Relaxed structures from a DFT study of rutile TiO2; (111) film at +0.5% biaxial strain

They can include metastable forms, forms that only their symmetry keeps from distorting, and reference structures, such as a clean host or a free molecule. Many lattices were held, and may come from another functional. Learned potentials proposed many of the starting structures, and made any amorphous part.

A crystal, started in the rutile structure (TiO2), relaxed in PBEsol while clamped as a (111) film:
{"group": "Cm", "cell": {"a": 6.51, "b": 6.528, "c": 2.938, "beta": 90.46}, "sites": [["O", "2a", 0.1976, 0.5, 0.0261], ["O", "2a", 0.3069, 0, 0.0227], ["O", "4b", 0.0023, 0.1954, 0.5244], ["Ti", "2a", 0.0031, 0.5, 0.5138], ["Ti", "2a", 0.0034, 0, 0.0108]]}

A crystal, started in the rutile structure (TiO2), relaxed in PBEsol while clamped as a (111) film:
{"group": "C2/c", "cell": {"a": 13.388, "b": 6.528, "c": 6.505, "beta": 118.58}, "sites": [["O", "8f", 0.0005, 0.2499, 0.0552], ["O", "8f", 0.1249, 0.4447, 0.8749], ["O", "8f", 0.1254, 0.0544, 0.8754], ["O", "8f", 0.2495, 0.2501, 0.6948], ["Ti", "4c", 0.25, 0.25, 0], ["Ti", "4e", 0, 0.2369, 0.75], ["Ti", "8f", 0.125, 0.26, 0.375]]}

A crystal, started in the rutile structure (TiO2), relaxed in PBEsol while clamped as a (111) film:
{"group": "C2", "cell": {"a": 13.392, "b": 6.528, "c": 6.508, "beta": 118.62}, "sites": [["O", "4c", 0.0002, 0.5031, 0.8049], ["O", "4c", 0.0007, 0.0029, 0.3054], ["O", "4c", 0.1249, 0.3084, 0.6251], ["O", "4c", 0.1249, 0.1977, 0.1247], ["O", "4c", 0.1254, 0.6986, 0.6254], ["O", "4c", 0.1254, 0.8074, 0.1253], ["O", "4c", 0.2495, 0.0032, 0.9451], ["O", "4c", 0.2496, 0.5029, 0.4444], ["Ti", "2a", 0, 0.99, 0], ["Ti", "2b", 0, 0.516, 0.5], ["Ti", "4c", 0.1249, 0.4931, 0.1192], ["Ti", "4c", 0.125, 0.0129, 0.6307], ["Ti", "4c", 0.25, 0.003, 0.2585]]}

A crystal, started in the rutile structure (TiO2), relaxed in r2SCAN+rVV10 while clamped as a (111) film:
{"group": "C2/c", "cell": {"a": 13.424, "b": 6.515, "c": 6.496, "beta": 118.48}, "sites": [["O", "8f", 0.0004, 0.25, 0.055], ["O", "8f", 0.125, 0.4451, 0.875], ["O", "8f", 0.1251, 0.0543, 0.8751], ["O", "8f", 0.2496, 0.2501, 0.695], ["Ti", "4c", 0.25, 0.25, 0], ["Ti", "4e", 0, 0.2419, 0.75], ["Ti", "8f", 0.125, 0.256, 0.375]]}

A crystal, started in the rutile structure (TiO2), relaxed in LDA while clamped as a (111) film:
{"group": "C2/m", "cell": {"a": 6.452, "b": 6.469, "c": 2.917, "beta": 90.46}, "sites": [["O", "4h", 0, 0.1958, 0.5], ["O", "4i", 0.1958, 0.5, 0.0019], ["Ti", "2a", 0, 0, 0], ["Ti", "2d", 0, 0.5, 0.5]]}
